Relaxed structures from a DFT study of SiH3OCH(CH3)2 adsorbed on Si-terminated C54-TiSi2(111)

They can include metastable forms and reference structures, such as a clean host or a free molecule. Learned potentials proposed many of the starting structures, and made any amorphous part.

A slab (C3H10OSi49Ti24), relaxed in rev-vdW-DF2 with the first 30 atoms held:
87
Lattice="11.8869 0 0 -3.2621 11.4608 0 0 0 25" pbc="T T F"
Si 0.07 2.651 6
Si 6.014 2.651 6
Si 2.945 6.471 6
Si 8.889 6.471 6
Si -0.123 10.292 6
Si 5.82 10.292 6
Si 3.042 1.896 6.934
Si 8.986 1.896 6.934
Si -0.026 5.716 6.934
Si 5.917 5.716 6.934
Si 2.849 9.536 6.934
Si 8.792 9.536 6.934
Ti 5.072 0.384 7.256
Ti 11.016 0.384 7.256
Ti 2.004 4.204 7.256
Ti 7.947 4.204 7.256
Ti -1.065 8.024 7.256
Ti 4.879 8.024 7.256
Ti -0.968 3.448 8.19
Ti 4.975 3.448 8.19
Ti 1.907 7.269 8.19
Ti 7.85 7.269 8.19
Ti -1.162 11.089 8.19
Ti 4.782 11.089 8.19
Si 1.062 1.936 8.512
Si 7.005 1.936 8.512
Si 3.937 5.757 8.512
Si 9.88 5.757 8.512
Si 0.868 9.577 8.512
Si 6.812 9.577 8.512
Si 6.849 5.05 9.442
Si 3.994 1.209 9.455
Si 9.937 1.214 9.46
Si 0.929 5.035 9.455
Si -2.142 8.85 9.458
Si 3.801 8.852 9.457
Si 2.924 3.458 9.738
Si 8.839 3.467 9.723
Si -0.146 7.274 9.729
Si 5.795 7.285 9.742
Si 2.722 11.088 9.728
Si 8.671 11.093 9.738
Si -0.019 2.722 10.539
Si 5.894 2.714 10.513
Si 2.826 6.523 10.543
Si 8.762 6.506 10.523
Si -0.247 10.339 10.543
Si 5.7 10.334 10.547
Ti 1.994 1.182 11.13
Ti 7.923 1.177 11.12
Ti -1.068 5.016 11.134
Ti 4.861 4.999 11.136
Ti 1.798 8.824 11.12
Ti 7.744 8.817 11.138
Ti 4.918 0.442 11.891
Ti 10.883 0.435 11.903
Ti 1.85 4.275 11.896
Ti -1.183 8.11 11.885
Ti 4.721 8.092 11.9
Ti 7.824 4.258 11.981
Si 9.791 2.725 12.136
Si 3.784 2.748 12.274
Si 0.742 6.578 12.271
Si 6.657 6.574 12.265
Si -2.32 10.387 12.266
Si 3.614 10.392 12.257
Si 6.099 2.579 12.849
Si 0.21 2.59 12.908
Si 3.078 6.423 12.904
Si 8.997 6.536 12.862
Si 0.018 10.253 12.908
Si 5.951 10.256 12.907
H 8.518 3.873 13.689
H 8.541 1.518 14.598
Si 7.746 4.3 15.007
H 6.474 5.061 15.055
H 8.846 5.104 15.629
H 6.662 0.375 15.742
C 8.361 1.713 15.675
O 7.486 2.866 15.776
H 10.217 2.837 15.901
H 4.956 11.076 16.172
C 7.616 0.531 16.267
H 10.348 1.106 16.272
C 9.692 1.985 16.36
H 7.407 0.705 17.333
H 9.537 2.205 17.427

A slab (C3H10OSi49Ti24), relaxed in rev-vdW-DF2 with the first 30 atoms held:
87
Lattice="11.8869 0 0 -3.2621 11.4608 0 0 0 25" pbc="T T F"
Si 0.07 2.651 6
Si 6.014 2.651 6
Si 2.945 6.471 6
Si 8.889 6.471 6
Si -0.123 10.292 6
Si 5.82 10.292 6
Si 3.042 1.896 6.934
Si 8.986 1.896 6.934
Si -0.026 5.716 6.934
Si 5.917 5.716 6.934
Si 2.849 9.536 6.934
Si 8.792 9.536 6.934
Ti 5.072 0.384 7.256
Ti 11.016 0.384 7.256
Ti 2.004 4.204 7.256
Ti 7.947 4.204 7.256
Ti -1.065 8.024 7.256
Ti 4.879 8.024 7.256
Ti -0.968 3.448 8.19
Ti 4.975 3.448 8.19
Ti 1.907 7.269 8.19
Ti 7.85 7.269 8.19
Ti -1.162 11.089 8.19
Ti 4.782 11.089 8.19
Si 1.062 1.936 8.512
Si 7.005 1.936 8.512
Si 3.937 5.757 8.512
Si 9.88 5.757 8.512
Si 0.868 9.577 8.512
Si 6.812 9.577 8.512
Si 6.849 5.05 9.442
Si 3.993 1.209 9.455
Si 9.936 1.214 9.461
Si 0.928 5.035 9.455
Si -2.142 8.85 9.458
Si 3.801 8.852 9.457
Si 2.923 3.458 9.738
Si 8.839 3.467 9.724
Si -0.146 7.274 9.729
Si 5.795 7.285 9.742
Si 2.722 11.088 9.728
Si 8.67 11.093 9.738
Si -0.02 2.721 10.539
Si 5.893 2.713 10.509
Si 2.825 6.522 10.543
Si 8.763 6.506 10.524
Si -0.247 10.338 10.543
Si 5.699 10.335 10.547
Ti 1.993 1.181 11.13
Ti 7.922 1.177 11.12
Ti -1.069 5.016 11.134
Ti 4.86 4.999 11.136
Ti 1.798 8.824 11.12
Ti 7.743 8.817 11.138
Ti 4.918 0.443 11.891
Ti 10.882 0.435 11.903
Ti 1.848 4.275 11.896
Ti -1.184 8.109 11.885
Ti 4.721 8.092 11.9
Ti 7.823 4.258 11.982
Si 9.789 2.725 12.139
Si 3.78 2.747 12.275
Si 0.742 6.579 12.272
Si 6.657 6.574 12.263
Si -2.32 10.387 12.266
Si 3.613 10.393 12.257
Si 6.093 2.584 12.845
Si 0.209 2.59 12.908
Si 3.077 6.423 12.904
Si 8.997 6.534 12.864
Si 0.017 10.254 12.908
Si 5.95 10.255 12.908
H 8.508 3.871 13.695
H 8.41 1.478 14.57
Si 7.718 4.29 15.005
H 6.466 5.085 15.039
C 8.231 1.669 15.648
H 6.477 0.402 15.692
H 8.827 5.057 15.657
O 7.402 2.856 15.754
H 10.131 2.712 15.893
H 4.735 11.035 16.122
C 7.434 0.513 16.223
H 10.185 0.974 16.251
C 9.567 1.879 16.343
H 7.226 0.686 17.29
H 9.416 2.097 17.411

A slab (C3H10OSi49Ti24), relaxed in rev-vdW-DF2 with the first 30 atoms held:
87
Lattice="11.8869 0 0 -3.2621 11.4608 0 0 0 25" pbc="T T F"
Si 0.07 2.651 6
Si 6.014 2.651 6
Si 2.945 6.471 6
Si 8.889 6.471 6
Si -0.123 10.292 6
Si 5.82 10.292 6
Si 3.042 1.896 6.934
Si 8.986 1.896 6.934
Si -0.026 5.716 6.934
Si 5.917 5.716 6.934
Si 2.849 9.536 6.934
Si 8.792 9.536 6.934
Ti 5.072 0.384 7.256
Ti 11.016 0.384 7.256
Ti 2.004 4.204 7.256
Ti 7.947 4.204 7.256
Ti -1.065 8.024 7.256
Ti 4.879 8.024 7.256
Ti -0.968 3.448 8.19
Ti 4.975 3.448 8.19
Ti 1.907 7.269 8.19
Ti 7.85 7.269 8.19
Ti -1.162 11.089 8.19
Ti 4.782 11.089 8.19
Si 1.062 1.936 8.512
Si 7.005 1.936 8.512
Si 3.937 5.757 8.512
Si 9.88 5.757 8.512
Si 0.868 9.577 8.512
Si 6.812 9.577 8.512
Si 3.779 8.873 9.44
Si 3.994 1.211 9.457
Si 9.938 1.209 9.458
Si 0.927 5.03 9.455
Si 6.867 5.034 9.46
Si -2.14 8.855 9.454
Si 2.916 3.449 9.728
Si 8.865 3.454 9.738
Si -0.144 7.277 9.737
Si 5.768 7.287 9.721
Si 2.727 11.106 9.741
Si 8.671 11.095 9.728
Si -0.053 2.698 10.543
Si 5.895 2.692 10.545
Si 2.832 6.538 10.522
Si 8.803 6.542 10.537
Si -0.245 10.343 10.542
Si 5.691 10.326 10.518
Ti 1.991 1.183 11.12
Ti 7.935 1.174 11.139
Ti -1.072 5.002 11.13
Ti 4.856 4.993 11.119
Ti 1.789 8.823 11.131
Ti 7.749 8.835 11.131
Ti 4.915 0.449 11.899
Ti 10.894 0.464 11.885
Ti 1.848 4.259 11.894
Ti 7.814 4.253 11.906
Ti -1.216 8.094 11.895
Ti 4.757 8.075 11.981
Si 6.723 6.538 12.133
Si 3.806 2.748 12.256
Si 9.761 2.744 12.263
Si 0.724 6.57 12.273
Si -2.328 10.397 12.272
Si 3.588 10.388 12.268
Si 0.211 2.605 12.908
Si 6.138 2.619 12.907
Si 3.043 6.382 12.859
Si 9.035 6.404 12.903
Si 0.008 10.243 12.904
Si 5.916 10.357 12.858
H 5.474 7.621 13.648
H 7.486 8.45 14.651
Si 4.631 7.95 14.967
H 3.394 8.76 15.087
H 4.452 6.573 15.525
C 7.205 8.563 15.719
H 7.618 10.687 15.725
O 5.781 8.818 15.78
H 7.055 6.406 16.016
H 9.001 9.664 16.198
C 7.91 9.784 16.281
H 8.64 7.103 16.419
C 7.554 7.28 16.461
H 7.649 9.923 17.34
H 7.252 7.355 17.516

A slab (C3H10OSi49Ti24), relaxed in rev-vdW-DF2 with the first 30 atoms held:
87
Lattice="11.8869 0 0 -3.2621 11.4608 0 0 0 25" pbc="T T F"
Si 0.07 2.651 6
Si 6.014 2.651 6
Si 2.945 6.471 6
Si 8.889 6.471 6
Si -0.123 10.292 6
Si 5.82 10.292 6
Si 3.042 1.896 6.934
Si 8.986 1.896 6.934
Si -0.026 5.716 6.934
Si 5.917 5.716 6.934
Si 2.849 9.536 6.934
Si 8.792 9.536 6.934
Ti 5.072 0.384 7.256
Ti 11.016 0.384 7.256
Ti 2.004 4.204 7.256
Ti 7.947 4.204 7.256
Ti -1.065 8.024 7.256
Ti 4.879 8.024 7.256
Ti -0.968 3.448 8.19
Ti 4.975 3.448 8.19
Ti 1.907 7.269 8.19
Ti 7.85 7.269 8.19
Ti -1.162 11.089 8.19
Ti 4.782 11.089 8.19
Si 1.062 1.936 8.512
Si 7.005 1.936 8.512
Si 3.937 5.757 8.512
Si 9.88 5.757 8.512
Si 0.868 9.577 8.512
Si 6.812 9.577 8.512
Si 3.779 8.873 9.44
Si 3.994 1.211 9.457
Si 9.938 1.21 9.458
Si 0.927 5.03 9.455
Si 6.867 5.034 9.46
Si -2.14 8.856 9.454
Si 2.916 3.45 9.728
Si 8.865 3.455 9.738
Si -0.144 7.277 9.737
Si 5.768 7.287 9.721
Si 2.727 11.106 9.741
Si 8.671 11.095 9.727
Si -0.053 2.699 10.543
Si 5.895 2.692 10.545
Si 2.832 6.538 10.522
Si 8.803 6.542 10.537
Si -0.245 10.343 10.542
Si 5.691 10.326 10.517
Ti 1.991 1.183 11.12
Ti 7.935 1.175 11.14
Ti -1.072 5.003 11.13
Ti 4.856 4.994 11.119
Ti 1.789 8.823 11.131
Ti 7.749 8.836 11.131
Ti 4.915 0.45 11.899
Ti 10.894 0.465 11.885
Ti 1.848 4.26 11.894
Ti 7.814 4.254 11.906
Ti -1.216 8.094 11.895
Ti 4.757 8.076 11.981
Si 6.723 6.539 12.134
Si 3.806 2.749 12.256
Si 9.761 2.745 12.263
Si 0.724 6.57 12.273
Si -2.328 10.397 12.272
Si 3.587 10.388 12.268
Si 0.211 2.605 12.908
Si 6.139 2.619 12.907
Si 3.044 6.382 12.86
Si 9.035 6.405 12.904
Si 0.008 10.244 12.904
Si 5.915 10.359 12.856
H 5.477 7.625 13.646
H 7.487 8.479 14.648
Si 4.633 7.956 14.965
H 3.389 8.757 15.086
H 4.466 6.581 15.53
C 7.203 8.599 15.714
H 7.59 10.728 15.7
O 5.776 8.839 15.772
H 7.078 6.444 16.033
H 8.985 9.727 16.183
C 7.893 9.834 16.265
H 8.654 7.163 16.43
C 7.567 7.328 16.469
H 7.629 9.98 17.323
H 7.263 7.411 17.523

A slab (C3H10OSi49Ti24), relaxed in rev-vdW-DF2 with the first 30 atoms held:
87
Lattice="11.8869 0 0 -3.2621 11.4608 0 0 0 25" pbc="T T F"
Si 0.07 2.651 6
Si 6.014 2.651 6
Si 2.945 6.471 6
Si 8.889 6.471 6
Si -0.123 10.292 6
Si 5.82 10.292 6
Si 3.042 1.896 6.934
Si 8.986 1.896 6.934
Si -0.026 5.716 6.934
Si 5.917 5.716 6.934
Si 2.849 9.536 6.934
Si 8.792 9.536 6.934
Ti 5.072 0.384 7.256
Ti 11.016 0.384 7.256
Ti 2.004 4.204 7.256
Ti 7.947 4.204 7.256
Ti -1.065 8.024 7.256
Ti 4.879 8.024 7.256
Ti -0.968 3.448 8.19
Ti 4.975 3.448 8.19
Ti 1.907 7.269 8.19
Ti 7.85 7.269 8.19
Ti -1.162 11.089 8.19
Ti 4.782 11.089 8.19
Si 1.062 1.936 8.512
Si 7.005 1.936 8.512
Si 3.937 5.757 8.512
Si 9.88 5.757 8.512
Si 0.868 9.577 8.512
Si 6.812 9.577 8.512
Si 3.977 1.226 9.45
Si 9.939 1.214 9.455
Si 0.926 5.032 9.457
Si 6.871 5.029 9.457
Si -2.143 8.85 9.455
Si 3.798 8.854 9.458
Si 2.92 3.462 9.743
Si 8.866 3.452 9.729
Si -0.152 7.268 9.727
Si 5.794 7.271 9.736
Si 2.709 11.106 9.735
Si 8.67 11.099 9.737
Si -0.049 2.7 10.541
Si 5.888 2.687 10.526
Si 2.823 6.517 10.546
Si 8.765 6.517 10.541
Si -0.241 10.356 10.506
Si 5.718 10.355 10.54
Ti 1.989 1.181 11.144
Ti 7.94 1.192 11.129
Ti -1.078 5.003 11.119
Ti 4.868 5.001 11.134
Ti 1.787 8.822 11.123
Ti 7.739 8.819 11.124
Ti 10.856 0.455 11.896
Ti 1.843 4.273 11.9
Ti 7.827 4.293 11.882
Ti -1.221 8.08 11.891
Ti 4.742 8.076 11.9
Ti 4.944 0.451 11.993
Si 3.65 10.371 12.159
Si 3.783 2.765 12.273
Si 9.744 2.756 12.275
Si 0.739 6.573 12.254
Si 6.689 6.569 12.265
Si -2.366 10.386 12.266
Si -0.048 10.218 12.835
Si 0.191 2.61 12.902
Si 6.126 2.722 12.866
Si 3.076 6.432 12.906
Si 9.025 6.434 12.907
Si 5.964 10.227 12.906
H 4.97 0.14 13.898
H 2.668 9.224 14.68
H 7.163 0.75 14.97
Si 5.715 0.489 15.203
H 5.005 1.638 15.819
H 0.548 8.562 15.785
C 2.589 9.289 15.785
H 1.784 7.293 15.989
H 4.701 9.736 16.044
H 4.298 8.005 16.113
O 2.161 10.633 16.138
C 1.514 8.327 16.255
C 3.953 9.011 16.397
H 1.398 8.39 17.347
H 3.897 9.069 17.494
